Relaxed point defects in Ta3LiTiN5 (Cmcm)

Each is one defect in a periodic cell, named by the atoms that it adds and removes. Nearby atoms may have rearranged, and its site needn't be the most stable one. Unless it was free, the lattice is the bulk crystal's, which may come from another functional.

O in place of one N atom (Li12N59OTa36Ti12), relaxed in r2SCAN:
120
Lattice="0 0 -10.2764 7.4727 7.7366 0 7.4727 -7.7366 0" pbc="T T T"
Ti 4.439 -2.579 -10.274
Ti 10.506 -2.579 -10.274
Ti 3.033 -0.002 -10.269
Li 6.029 0.001 -10.274
Li 8.917 0.001 -10.274
Ti 11.913 -0.002 -10.269
Ta 7.473 2.574 -10.273
Li 5.999 5.126 -10.257
Li 8.946 5.126 -10.257
N 5.983 -3.435 -9.052
N 8.963 -3.435 -9.052
N 4.446 -0.883 -9.055
N 10.5 -0.883 -9.055
N 1.482 -0.828 -9.065
N 13.463 -0.828 -9.065
N 3.014 1.697 -9.055
N 5.973 1.73 -9.056
N 8.972 1.73 -9.056
N 11.932 1.697 -9.055
N 4.445 4.275 -9.055
N 10.5 4.275 -9.055
O 7.473 -6.06 -9.039
N 7.473 -0.899 -9.024
N 7.473 4.26 -9.025
Ta 4.516 -4.319 -7.705
Ta 7.473 -4.32 -7.682
Ta 10.43 -4.319 -7.705
Ta 2.96 -1.737 -7.707
Ta 5.962 -1.709 -7.706
Ta 8.983 -1.709 -7.706
Ta 11.986 -1.737 -7.707
Ta 4.509 0.84 -7.708
Ta 7.473 0.808 -7.707
Ta 10.437 0.84 -7.708
Ta 1.52 0.869 -7.695
Ta 13.426 0.869 -7.695
Ta 5.961 3.45 -7.706
Ta 8.984 3.45 -7.706
Ta 7.473 5.974 -7.715
N 7.473 -6.047 -6.406
N 5.98 -3.424 -6.353
N 8.965 -3.424 -6.353
N 4.447 -0.882 -6.358
N 7.473 -0.898 -6.387
N 10.498 -0.882 -6.358
N 1.501 -0.842 -6.361
N 13.444 -0.842 -6.361
N 3.02 1.692 -6.358
N 5.974 1.731 -6.358
N 8.972 1.731 -6.358
N 11.925 1.692 -6.358
N 4.445 4.276 -6.358
N 7.473 4.264 -6.392
N 10.5 4.276 -6.358
Ta 7.473 -7.734 -5.143
Li 6.029 -5.154 -5.135
Li 8.916 -5.154 -5.135
Ti 4.442 -2.579 -5.137
Ta 7.473 -2.568 -5.119
Ti 10.503 -2.579 -5.137
Ti 3.041 0.001 -5.139
Li 6.031 0.003 -5.138
Li 8.914 0.003 -5.138
Ti 11.904 0.001 -5.139
Ti 4.443 2.583 -5.137
Ta 7.473 2.576 -5.144
Ti 10.502 2.583 -5.137
Li 6.03 5.157 -5.143
Li 8.915 5.157 -5.143
N 4.447 -4.274 -3.917
N 7.473 -4.26 -3.883
N 10.498 -4.274 -3.917
N 3.03 -1.695 -3.917
N 5.974 -1.726 -3.914
N 8.971 -1.726 -3.914
N 11.916 -1.695 -3.917
N 1.493 0.849 -3.918
N 13.452 0.849 -3.918
N 4.444 0.884 -3.915
N 7.473 0.9 -3.886
N 10.501 0.884 -3.915
N 5.975 3.428 -3.92
N 8.97 3.428 -3.92
N 7.473 6.062 -3.889
Ta 7.473 -5.961 -2.569
Ta 5.962 -3.448 -2.566
Ta 8.984 -3.448 -2.566
Ta 1.523 -0.868 -2.578
Ta 13.423 -0.868 -2.578
Ta 4.513 -0.837 -2.566
Ta 7.473 -0.804 -2.565
Ta 10.433 -0.837 -2.566
Ta 2.96 1.743 -2.567
Ta 5.96 1.711 -2.569
Ta 8.985 1.711 -2.569
Ta 11.986 1.743 -2.567
Ta 4.512 4.319 -2.569
Ta 7.473 4.342 -2.575
Ta 10.434 4.319 -2.569
N 7.473 0.9 -1.251
N 4.446 -4.275 -1.218
N 7.473 -4.267 -1.242
N 10.499 -4.275 -1.218
N 3.029 -1.697 -1.22
N 5.975 -1.729 -1.216
N 8.971 -1.729 -1.216
N 11.917 -1.697 -1.22
N 1.5 0.85 -1.214
N 4.445 0.885 -1.218
N 10.5 0.885 -1.218
N 13.446 0.85 -1.214
N 5.975 3.425 -1.22
N 8.97 3.425 -1.22
N 7.473 6.015 -1.248
Ta 7.473 7.632 -0.123
Li 5.999 -5.141 -0.023
Li 8.946 -5.141 -0.023
Ta 7.473 -2.573 -0.003
Ti 4.443 2.576 0.001
Ti 10.503 2.576 0.001
